Relaxed point defects in SiAs2 (Pbam)

Each is one defect in a periodic cell, named by the atoms that it adds and removes. Nearby atoms may have rearranged, and its site needn't be the most stable one. Unless it was free, the lattice is the bulk crystal's, which may come from another functional.

One interstitial N atom (As48NSi24, charge -3), loosely relaxed in r2SCAN+rVV10:
73
Lattice="-10.1712 0 0 0 0 -10.949 0 -15.0469 0" pbc="T T T"
As -7.81 -6.926 -10.941
Si -5.989 -5.383 -10.937
As -1.696 -4.443 -10.934
As -6.773 -3.153 -10.933
Si -0.912 -2.224 -10.941
As -2.718 -0.662 -10.938
Si -6.958 -10.998 -9.444
As -0.988 -9.221 -9.166
As -0.486 -13.442 -9.097
As -6.138 -13.283 -9.091
Si -1.861 -11.501 -9.137
As -9.147 -5.872 -9.131
As -4.566 -5.901 -9.105
Si -3.158 -3.963 -9.116
Si -8.238 -3.607 -9.115
As -9.662 -1.694 -9.112
As -4.059 -1.691 -9.125
As -5.561 -9.022 -9.01
As -8.449 -10.645 -7.396
As -7.408 -14.376 -7.29
Si -9.224 -12.839 -7.31
As -3.358 -11.89 -7.325
Si -4.129 -9.655 -7.296
As -2.251 -8.191 -7.276
As -7.832 -6.9 -7.28
Si -6.003 -5.367 -7.294
As -1.691 -4.429 -7.286
As -6.774 -3.136 -7.292
Si -0.919 -2.203 -7.286
As -2.742 -0.658 -7.28
As -0.481 -13.383 -5.49
As -6.086 -13.323 -5.476
Si -1.901 -11.482 -5.481
Si -7.098 -11.076 -5.493
As -0.891 -9.253 -5.481
As -5.573 -9.223 -5.489
As -4.588 -5.898 -5.463
As -9.171 -5.823 -5.47
Si -3.154 -3.986 -5.464
Si -8.239 -3.58 -5.469
As -9.667 -1.671 -5.462
As -4.073 -1.725 -5.475
As -7.415 -14.391 -3.685
Si -9.217 -12.836 -3.677
As -3.361 -11.91 -3.654
Si -4.141 -9.674 -3.677
As -2.282 -8.205 -3.7
As -7.834 -6.906 -3.652
As -2.74 -0.664 -3.654
As -8.45 -10.644 -3.608
Si -6.005 -5.37 -3.636
As -1.7 -4.427 -3.624
As -6.777 -3.14 -3.635
Si -0.916 -2.207 -3.641
As -5.553 -9.035 -1.959
As -0.476 -13.438 -1.889
As -6.151 -13.302 -1.876
Si -1.861 -11.509 -1.833
As -1.004 -9.223 -1.802
As -9.145 -5.869 -1.815
As -4.57 -5.901 -1.818
Si -3.164 -3.96 -1.806
Si -8.236 -3.606 -1.815
As -9.659 -1.691 -1.814
As -4.063 -1.688 -1.817
Si -6.956 -11.007 -1.519
As -7.399 -14.329 -0.005
Si -9.29 -12.886 -0.012
As -3.239 -12.038 -0.012
N -6.05 -10.983 -0.012
As -8.862 -10.607 -0.022
Si -4.53 -9.993 -0.003
As -2.494 -8.39 -0.013

One interstitial N atom (As48NSi24, charge -1), loosely relaxed in r2SCAN+rVV10:
73
Lattice="-10.1712 0 0 0 0 -10.949 0 -15.0469 0" pbc="T T T"
Si -9.483 -12.433 -10.939
Si -6.011 -5.306 -10.936
As -1.697 -4.437 -10.906
As -6.809 -3.089 -10.905
Si -0.926 -2.208 -10.913
As -2.74 -0.661 -10.911
As -7.812 -14.131 -10.841
N -0.487 -12.238 -9.705
Si -1.862 -11.282 -9.382
As -1.07 -9.01 -9.256
As -6.157 -13.327 -9.19
Si -7.069 -11.065 -9.191
As -5.591 -9.18 -9.174
As -9.152 -5.899 -9.122
As -4.602 -5.879 -9.115
Si -3.16 -3.979 -9.088
Si -8.227 -3.66 -9.081
As -4.067 -1.708 -9.098
As -0.323 -14.054 -8.999
As -9.687 -1.805 -9.045
As -3.194 -11.983 -7.518
As -8.598 -10.866 -7.387
Si -4.117 -9.786 -7.422
Si -9.169 -13.187 -7.267
As -2.39 -8.146 -7.347
As -7.855 -6.932 -7.265
Si -6.019 -5.402 -7.269
As -1.728 -4.501 -7.25
As -6.768 -3.173 -7.264
As -2.743 -0.694 -7.25
As -7.177 -14.456 -7.226
Si -0.957 -2.283 -7.244
Si -1.859 -11.509 -5.599
Si -7.066 -11.121 -5.559
As -5.59 -9.24 -5.638
As -0.984 -9.219 -5.585
As -9.185 -5.838 -5.472
Si -8.247 -3.587 -5.451
As -9.695 -1.702 -5.452
As -0.461 -13.432 -5.417
As -6 -13.298 -5.389
As -4.618 -5.92 -5.426
Si -3.173 -4.023 -5.431
As -4.103 -1.777 -5.44
As -3.379 -11.929 -3.799
Si -4.169 -9.71 -3.796
As -2.342 -8.168 -3.795
As -8.491 -10.585 -3.734
As -7.402 -14.326 -3.606
Si -9.248 -12.811 -3.633
As -7.873 -6.86 -3.624
Si -6.04 -5.335 -3.628
As -1.692 -4.449 -3.607
As -6.797 -3.104 -3.62
Si -0.941 -2.213 -3.62
As -2.784 -0.698 -3.633
As -5.593 -9.123 -1.995
Si -1.985 -11.423 -1.946
Si -7.03 -11.013 -1.898
As -1.066 -9.157 -1.911
As -0.511 -13.279 -1.827
As -4.61 -5.855 -1.81
As -9.189 -5.815 -1.8
Si -3.149 -3.976 -1.793
Si -8.259 -3.551 -1.798
As -9.7 -1.652 -1.798
As -4.073 -1.727 -1.792
As -6.203 -13.29 -1.729
As -3.455 -11.832 -0.123
As -8.409 -10.352 -0.096
Si -4.226 -9.623 -0.127
As -2.425 -8.048 -0.149
As -7.81 -6.864 -0.015

One interstitial N atom (As48NSi24, charge +1), loosely relaxed in r2SCAN+rVV10:
73
Lattice="-10.1712 0 0 0 0 -10.949 0 -15.0469 0" pbc="T T T"
As -6.755 -3.081 -10.945
Si -0.903 -2.196 -10.94
As -2.744 -0.677 -10.947
As -7.297 -13.865 -10.809
N -6.531 -12.508 -9.707
Si -7.133 -10.952 -9.323
As -0.523 -13.4 -9.166
Si -2.001 -11.519 -9.186
As -1.073 -9.272 -9.167
As -5.63 -9.126 -9.228
As -4.571 -5.877 -9.129
As -9.154 -5.796 -9.136
Si -3.106 -4.004 -9.125
Si -8.204 -3.548 -9.12
As -4.043 -1.755 -9.135
As -9.652 -1.655 -9.119
As -5.632 -13.801 -8.688
Si -9.213 -12.899 -7.362
As -3.523 -11.939 -7.401
As -8.471 -10.673 -7.378
Si -4.272 -9.696 -7.377
As -2.406 -8.225 -7.363
As -7.83 -6.841 -7.308
Si -5.98 -5.333 -7.301
As -1.651 -4.429 -7.286
As -6.744 -3.105 -7.289
Si -0.895 -2.197 -7.297
As -2.742 -0.684 -7.302
As -7.407 -14.502 -7.115
As -1.086 -9.32 -5.566
As -0.492 -13.44 -5.544
Si -2.009 -11.584 -5.539
Si -7.035 -11.097 -5.527
As -5.629 -9.18 -5.517
As -4.567 -5.875 -5.473
As -9.152 -5.81 -5.484
Si -3.119 -3.981 -5.471
Si -8.214 -3.556 -5.476
As -9.66 -1.665 -5.464
As -4.065 -1.725 -5.485
As -6.094 -13.365 -5.354
As -8.554 -10.603 -3.773
Si -9.282 -12.843 -3.693
As -3.446 -11.995 -3.699
Si -4.181 -9.733 -3.719
As -2.35 -8.217 -3.745
Si -5.982 -5.322 -3.654
As -2.74 -0.68 -3.658
As -7.442 -14.357 -3.551
As -7.826 -6.836 -3.649
As -1.658 -4.422 -3.64
As -6.755 -3.095 -3.649
Si -0.897 -2.193 -3.637
As -0.528 -13.403 -1.876
As -6.082 -13.153 -1.874
Si -1.978 -11.508 -1.875
Si -7.113 -10.952 -1.917
As -1.043 -9.256 -1.902
As -5.583 -9.133 -1.901
As -4.567 -5.857 -1.827
As -9.158 -5.799 -1.834
Si -3.124 -3.965 -1.831
Si -8.211 -3.548 -1.826
As -9.652 -1.653 -1.805
As -4.065 -1.708 -1.834
As -3.446 -11.968 -0.069
As -8.631 -10.443 -0.132
Si -4.19 -9.716 -0.066
As -2.342 -8.202 -0.071
Si -9.403 -12.679 -0.046
As -7.821 -6.82 -0.006
Si -5.975 -5.308 -0.005
As -1.658 -4.432 -0.005

One interstitial N atom (As48NSi24, charge -2, atomic moments summing to 0.5 μB), loosely relaxed in r2SCAN+rVV10:
73
Lattice="-10.1712 0 0 0 0 -10.949 0 -15.0469 0" pbc="T T T"
As -7.8 -6.893 -10.936
Si -5.976 -5.356 -10.938
As -1.688 -4.451 -10.935
As -6.76 -3.13 -10.931
Si -0.913 -2.223 -10.937
As -2.714 -0.654 -10.931
Si -6.933 -11.029 -9.385
As -1.023 -9.274 -9.188
As -0.487 -13.434 -9.109
As -6.14 -13.32 -9.077
Si -1.916 -11.537 -9.139
As -4.561 -5.882 -9.106
As -9.138 -5.849 -9.125
Si -3.138 -3.963 -9.112
Si -8.219 -3.587 -9.109
As -9.665 -1.692 -9.11
As -4.047 -1.698 -9.123
As -5.571 -9.031 -8.99
As -8.448 -10.634 -7.372
As -7.431 -14.405 -7.294
Si -9.226 -12.843 -7.314
As -3.393 -11.917 -7.313
Si -4.129 -9.672 -7.285
As -2.244 -8.213 -7.295
As -7.819 -6.877 -7.28
Si -5.986 -5.349 -7.286
As -1.675 -4.429 -7.283
As -6.757 -3.12 -7.282
Si -0.917 -2.198 -7.281
As -2.738 -0.651 -7.284
As -0.484 -13.399 -5.5
As -6.107 -13.345 -5.484
Si -1.911 -11.505 -5.491
Si -7.069 -11.083 -5.494
As -0.904 -9.28 -5.483
As -5.568 -9.211 -5.48
As -4.566 -5.888 -5.46
As -9.161 -5.809 -5.474
Si -3.134 -3.98 -5.46
Si -8.221 -3.567 -5.46
As -9.666 -1.673 -5.457
As -4.053 -1.719 -5.471
As -7.432 -14.407 -3.684
Si -9.227 -12.836 -3.69
As -3.385 -11.924 -3.675
Si -4.123 -9.677 -3.685
As -2.256 -8.211 -3.687
As -8.461 -10.636 -3.637
As -7.831 -6.875 -3.647
Si -5.989 -5.356 -3.637
As -1.678 -4.428 -3.625
As -6.755 -3.127 -3.631
Si -0.914 -2.202 -3.636
As -2.735 -0.654 -3.644
As -5.559 -9.046 -1.981
As -0.486 -13.427 -1.887
As -6.158 -13.31 -1.892
Si -1.908 -11.532 -1.843
As -1.024 -9.268 -1.775
As -4.561 -5.888 -1.816
As -9.14 -5.847 -1.807
Si -3.145 -3.962 -1.813
Si -8.219 -3.587 -1.814
As -9.66 -1.688 -1.807
As -4.044 -1.693 -1.812
Si -6.949 -11.014 -1.587
As -7.433 -14.303 -0.012
Si -9.309 -12.84 -0.02
As -3.301 -12.06 -0.023
N -6.088 -11.008 -0.013
As -8.811 -10.565 -0.028
Si -4.584 -9.985 -0.004
As -2.5 -8.403 -0.007

One interstitial N atom (As48NSi24, atomic moments summing to 0.5 μB), loosely relaxed in r2SCAN+rVV10:
73
Lattice="-10.1712 0 0 0 0 -10.949 0 -15.0469 0" pbc="T T T"
As -1.689 -4.448 -10.928
As -6.795 -3.081 -10.928
Si -0.942 -2.213 -10.942
As -2.762 -0.673 -10.926
As -7.778 -14.167 -10.818
N -0.455 -12.288 -9.701
Si -1.842 -11.312 -9.388
As -1.049 -9.037 -9.253
As -6.135 -13.32 -9.172
Si -7.066 -11.063 -9.173
As -5.587 -9.182 -9.169
As -9.157 -5.862 -9.131
As -4.603 -5.89 -9.125
Si -3.152 -4 -9.108
Si -8.215 -3.622 -9.101
As -9.707 -1.773 -9.081
As -4.078 -1.739 -9.114
As -0.447 -14.006 -8.834
As -3.192 -11.994 -7.517
As -8.594 -10.829 -7.37
Si -4.112 -9.788 -7.421
As -2.375 -8.159 -7.355
As -7.859 -6.91 -7.283
Si -6.017 -5.389 -7.285
As -1.708 -4.496 -7.272
As -6.762 -3.155 -7.274
Si -0.961 -2.268 -7.255
As -7.175 -14.456 -7.219
Si -9.138 -13.142 -7.194
As -2.789 -0.723 -7.246
Si -1.872 -11.508 -5.59
As -5.582 -9.232 -5.633
As -0.989 -9.223 -5.573
Si -7.059 -11.105 -5.546
As -9.182 -5.835 -5.477
Si -8.242 -3.584 -5.464
As -9.693 -1.697 -5.464
As -0.482 -13.438 -5.394
As -6.003 -13.293 -5.372
As -4.612 -5.918 -5.447
Si -3.158 -4.031 -5.448
As -4.11 -1.787 -5.435
As -3.391 -11.931 -3.787
Si -4.168 -9.707 -3.788
As -2.344 -8.164 -3.786
As -8.504 -10.578 -3.732
As -7.419 -14.341 -3.602
Si -9.25 -12.81 -3.63
As -7.862 -6.864 -3.639
Si -6.03 -5.337 -3.641
As -1.683 -4.453 -3.623
As -6.79 -3.106 -3.634
Si -0.939 -2.214 -3.633
As -2.781 -0.696 -3.641
As -5.589 -9.119 -1.983
Si -1.986 -11.422 -1.941
Si -7.047 -10.99 -1.891
As -1.057 -9.165 -1.913
As -0.514 -13.284 -1.827
As -4.602 -5.86 -1.823
As -9.181 -5.817 -1.819
Si -3.144 -3.982 -1.812
Si -8.253 -3.553 -1.812
As -9.699 -1.656 -1.811
As -4.082 -1.731 -1.81
As -6.266 -13.301 -1.683
As -3.444 -11.848 -0.115
As -8.415 -10.345 -0.08
Si -4.221 -9.638 -0.117
As -2.411 -8.072 -0.139
Si -9.467 -12.424 -0.018
As -7.816 -6.846 -0.015
Si -6.004 -5.304 0
